Relaxed structures: R-3m GeSb2Te4(0001) on P-3m1 La2O3(01-11)

7 cells of GeSb2Te4(0001) on 4 of La2O3(01-11), with [10-10] along [1-213]; the film is strained by +2.4% and −3.0% in the plane and +0.5% along its normal. The learned potential PET-MAD placed the film on the substrate, for up to three pairs of terminations. DFT then relaxed up to 6 Å on each side of the interface, with the rest of the substrate held and the rest of the film rigid, and the same atoms of each slab alone.

The interface (14 Ge, 56 La, 84 O, 28 Sb and 56 Te atoms), relaxed in r2SCAN+rVV10:
238
Lattice="-1.9621 6.9629 0 -13.7343 -6.9629 0 0 0 60.48" pbc="T T F"
O -11.774 -0.997 6.943
O -7.85 -0.997 6.943
O -3.926 -0.997 6.943
O -1.964 5.966 6.943
La -13.739 -2.127 7.528
La -9.815 -2.127 7.528
La -5.891 -2.127 7.528
La -3.929 4.836 7.528
O -11.767 -4.132 7.953
O -9.805 2.831 7.953
O -5.881 2.831 7.953
O -1.957 2.831 7.953
La -13.737 -5.916 8.087
La -11.775 1.047 8.087
La -7.85 1.047 8.087
La -3.926 1.047 8.087
O -13.735 -0.058 8.733
O -9.81 -0.058 8.733
O -5.886 -0.058 8.733
O -1.962 -0.058 8.733
O -13.733 -2.618 9.802
O -9.809 -2.618 9.802
O -5.885 -2.618 9.802
O -3.923 4.345 9.802
La -11.773 -3.781 10.424
La -7.849 -3.781 10.424
La -5.887 3.181 10.424
La -1.963 3.181 10.424
O -13.736 -5.657 10.633
O -11.774 1.306 10.633
O -7.85 1.306 10.633
O -3.925 1.306 10.633
La -13.734 -0.529 11.015
La -9.81 -0.529 11.015
La -5.886 -0.529 11.015
La -1.962 -0.529 11.015
O -11.771 -1.65 11.657
O -7.846 -1.65 11.657
O -3.922 -1.65 11.657
O -1.96 5.313 11.657
O -11.772 -4.31 12.751
O -9.81 2.653 12.751
O -5.886 2.653 12.751
O -1.962 2.653 12.751
La -13.734 -5.438 13.418
La -11.772 1.525 13.418
La -7.848 1.525 13.418
La -3.924 1.525 13.418
O -13.734 -0.328 13.68
O -9.81 -0.328 13.68
O -5.886 -0.328 13.68
O -1.962 -0.328 13.68
La -11.772 -2.182 13.941
La -7.848 -2.182 13.941
La -5.886 4.781 13.941
La -1.962 4.781 13.941
O -13.734 -3.31 14.608
O -9.81 -3.31 14.608
O -7.848 3.653 14.608
O -3.924 3.653 14.608
O -13.734 -5.969 15.717
O -11.772 0.994 15.717
O -7.848 0.994 15.717
O -3.924 0.994 15.717
La -13.734 -0.133 16.385
La -9.81 -0.133 16.385
La -5.886 -0.133 16.385
La -1.962 -0.133 16.385
O -11.772 -1.987 16.646
O -7.848 -1.987 16.646
O -3.924 -1.987 16.646
O -1.962 4.976 16.646
La -13.734 -3.841 16.907
La -9.81 -3.841 16.907
La -7.848 3.122 16.907
La -3.924 3.122 16.907
O -11.772 -4.968 17.574
O -9.81 1.995 17.574
O -5.886 1.995 17.574
O -1.962 1.995 17.574
O -13.734 -0.664 18.683
O -9.81 -0.664 18.683
O -5.886 -0.664 18.683
O -1.962 -0.664 18.683
La -11.772 -1.792 19.351
La -7.848 -1.792 19.351
La -3.924 -1.792 19.351
La -1.962 5.171 19.351
O -13.734 -3.646 19.612
O -9.81 -3.646 19.612
O -7.848 3.317 19.612
O -3.924 3.317 19.612
La -11.772 -5.5 19.873
La -9.81 1.463 19.873
La -5.886 1.463 19.873
La -1.962 1.463 19.873
O -13.734 -6.627 20.541
O -11.772 0.336 20.541
O -7.848 0.336 20.541
O -3.924 0.336 20.541
O -11.766 -2.367 21.636
O -7.855 -2.362 21.635
O -5.892 4.6 21.627
O -1.955 4.596 21.628
La -13.732 -3.482 22.311
La -9.809 -3.479 22.328
La -7.851 3.488 22.312
La -3.925 3.484 22.295
O -11.763 -5.32 22.701
O -9.817 1.649 22.701
O -1.964 1.647 22.674
O -5.902 1.655 22.677
La -11.769 -0.228 22.878
La -7.853 -0.22 22.874
La -3.925 -0.22 22.862
La -1.957 6.736 22.867
O -13.731 -1.393 23.507
O -9.808 -1.385 23.534
O -5.886 -1.376 23.5
O -3.923 5.579 23.474
O -13.74 -3.997 24.605
O -9.821 -3.969 24.632
O -7.86 3.009 24.614
O -3.929 2.983 24.588
La -11.774 -5.105 25.274
O -3.897 0.089 25.346
La -9.815 1.885 25.286
La -5.899 1.889 25.269
La -1.974 1.86 25.263
O -13.733 -6.891 25.353
O -11.756 0.113 25.363
O -7.807 0.124 25.356
La -3.932 5.07 25.744
La -13.765 -1.915 25.779
La -9.832 -1.883 25.808
La -5.89 -1.86 25.772
O -11.797 -3.021 26.432
O -7.86 -2.993 26.425
O -1.98 3.927 26.417
O -5.891 3.96 26.408
Te -4.904 1.029 28.939
Te -10.206 -3.937 28.972
Te -9.12 0.07 28.96
Te -0.68 2.039 28.954
Te -6.007 -2.95 29.066
Te -13.309 -0.889 29.083
Te -3.775 5.042 29.142
Sb -12.55 -3.291 30.697
Sb -8.377 -2.329 30.697
Sb -4.208 -1.318 30.735
Sb -11.419 0.736 30.721
Sb -7.199 1.656 30.708
Sb -3.01 2.654 30.714
Sb -1.946 6.717 30.741
Te -11.892 -5.62 32.746
Te -10.811 -1.655 32.73
Te -6.606 -0.655 32.747
Te -9.661 2.338 32.713
Te -5.473 3.315 32.691
Te -1.271 4.305 32.705
Te -2.375 0.341 32.764
Ge -14.271 -5.001 34.406
Ge -10.066 -4.006 34.406
Ge -13.149 -1.022 34.406
Ge -8.945 -0.028 34.406
Ge -4.741 0.967 34.406
Ge -7.824 3.951 34.406
Ge -3.619 4.946 34.406
Te -12.486 -3.347 36.1
Te -8.281 -2.353 36.1
Te -4.077 -1.358 36.1
Te -15.569 -0.363 36.1
Te -11.365 0.632 36.1
Te -7.16 1.626 36.1
Te -2.956 2.621 36.1
Sb -11.811 -5.676 38.12
Sb -14.894 -2.692 38.12
Sb -10.689 -1.697 38.12
Sb -6.485 -0.703 38.12
Sb -2.281 0.292 38.12
Sb -9.568 2.282 38.12
Sb -5.364 3.276 38.12
Te -14.223 -5.023 39.825
Te -10.018 -4.028 39.825
Te -13.102 -1.044 39.825
Te -8.897 -0.05 39.825
Te -4.693 0.945 39.825
Te -7.776 3.929 39.825
Te -3.572 4.924 39.825
Te -12.548 -3.32 42.809
Te -8.344 -2.325 42.809
Te -4.139 -1.33 42.809
Te -11.427 0.659 42.809
Te -7.223 1.654 42.809
Te -3.018 2.648 42.809
Te -1.897 6.627 42.809
Sb -11.874 -5.651 44.515
Sb -10.753 -1.673 44.515
Sb -6.548 -0.678 44.515
Sb -2.344 0.317 44.515
Sb -9.632 2.306 44.515
Sb -5.427 3.301 44.515
Sb -1.223 4.296 44.515
Te -14.286 -4.996 46.533
Te -10.082 -4.001 46.533
Te -13.165 -1.017 46.533
Te -8.96 -0.022 46.533
Te -4.756 0.972 46.533
Te -7.839 3.956 46.533
Te -3.635 4.951 46.533
Ge -12.495 -3.343 48.228
Ge -8.291 -2.349 48.228
Ge -4.087 -1.354 48.228
Ge -15.579 -0.359 48.228
Ge -11.374 0.635 48.228
Ge -7.17 1.63 48.228
Ge -2.966 2.625 48.228
Te -11.782 -5.689 49.888
Te -14.866 -2.705 49.888
Te -10.661 -1.71 49.888
Te -6.457 -0.715 49.888
Te -2.252 0.279 49.888
Te -9.54 2.269 49.888
Te -5.335 3.264 49.888
Sb -14.153 -5.045 51.91
Sb -9.948 -4.051 51.91
Sb -13.032 -1.066 51.91
Sb -8.827 -0.072 51.91
Sb -4.623 0.923 51.91
Sb -7.706 3.907 51.91
Sb -3.502 4.902 51.91
Te -12.348 -3.408 53.612
Te -8.144 -2.413 53.612
Te -3.939 -1.418 53.612
Te -15.431 -0.423 53.612
Te -11.227 0.571 53.612
Te -7.022 1.566 53.612
Te -2.818 2.561 53.612

The strained slab of R-3m GeSb2Te4(0001) alone (14 Ge, 28 Sb and 56 Te atoms), relaxed in r2SCAN+rVV10:
98
Lattice="-1.9621 6.9629 0 -13.7343 -6.9629 0 0 0 38.4" pbc="T T F"
Te -10.22 -3.916 6.896
Te -6.016 -2.921 6.896
Te -13.303 -0.932 6.896
Te -9.099 0.063 6.896
Te -4.894 1.058 6.896
Te -0.69 2.052 6.896
Te -3.773 5.036 6.896
Sb -12.613 -3.279 8.592
Sb -8.408 -2.285 8.592
Sb -4.204 -1.29 8.592
Sb -11.491 0.699 8.592
Sb -7.287 1.694 8.592
Sb -3.083 2.689 8.592
Sb -1.961 6.668 8.592
Te -11.906 -5.621 10.607
Te -10.785 -1.642 10.607
Te -6.581 -0.647 10.607
Te -2.376 0.347 10.607
Te -9.664 2.337 10.607
Te -5.46 3.331 10.607
Te -1.255 4.326 10.607
Ge -14.276 -4.99 12.288
Ge -10.072 -3.995 12.288
Ge -13.155 -1.011 12.288
Ge -8.95 -0.016 12.288
Ge -4.746 0.978 12.288
Ge -7.829 3.962 12.288
Ge -3.625 4.957 12.288
Te -12.491 -3.336 13.982
Te -8.287 -2.341 13.982
Te -4.082 -1.347 13.982
Te -15.574 -0.352 13.982
Te -11.37 0.643 13.982
Te -7.165 1.637 13.982
Te -2.961 2.632 13.982
Sb -11.816 -5.665 16.002
Sb -14.899 -2.681 16.002
Sb -10.695 -1.686 16.002
Sb -6.49 -0.691 16.002
Sb -2.286 0.303 16.002
Sb -9.573 2.293 16.002
Sb -5.369 3.287 16.002
Te -14.228 -5.012 17.707
Te -10.024 -4.017 17.707
Te -13.107 -1.033 17.707
Te -8.902 -0.038 17.707
Te -4.698 0.956 17.707
Te -7.781 3.94 17.707
Te -3.577 4.935 17.707
Te -12.553 -3.309 20.691
Te -8.349 -2.314 20.691
Te -4.145 -1.319 20.691
Te -11.432 0.67 20.691
Te -7.228 1.665 20.691
Te -3.023 2.66 20.691
Te -1.902 6.638 20.691
Sb -11.879 -5.64 22.397
Sb -10.758 -1.661 22.397
Sb -6.553 -0.667 22.397
Sb -2.349 0.328 22.397
Sb -9.637 2.318 22.397
Sb -5.432 3.312 22.397
Sb -1.228 4.307 22.397
Te -10.087 -3.99 24.415
Te -13.17 -1.006 24.415
Te -8.966 -0.011 24.415
Te -4.761 0.984 24.415
Te -0.557 1.978 24.415
Te -7.845 3.968 24.415
Te -3.64 4.962 24.415
Ge -12.501 -3.332 26.11
Ge -8.296 -2.337 26.11
Ge -4.092 -1.343 26.11
Ge -15.584 -0.348 26.11
Ge -11.38 0.647 26.11
Ge -7.175 1.641 26.11
Ge -2.971 2.636 26.11
Te -11.788 -5.678 27.77
Te -14.871 -2.693 27.77
Te -10.666 -1.699 27.77
Te -6.462 -0.704 27.77
Te -2.258 0.291 27.77
Te -9.545 2.28 27.77
Te -5.341 3.275 27.77
Sb -14.158 -5.034 29.792
Sb -9.954 -4.039 29.792
Sb -13.037 -1.055 29.792
Sb -8.833 -0.061 29.792
Sb -4.628 0.934 29.792
Sb -7.712 3.918 29.792
Sb -3.507 4.913 29.792
Te -12.353 -3.396 31.494
Te -8.149 -2.402 31.494
Te -3.944 -1.407 31.494
Te -15.436 -0.412 31.494
Te -11.232 0.582 31.494
Te -7.028 1.577 31.494
Te -2.823 2.572 31.494
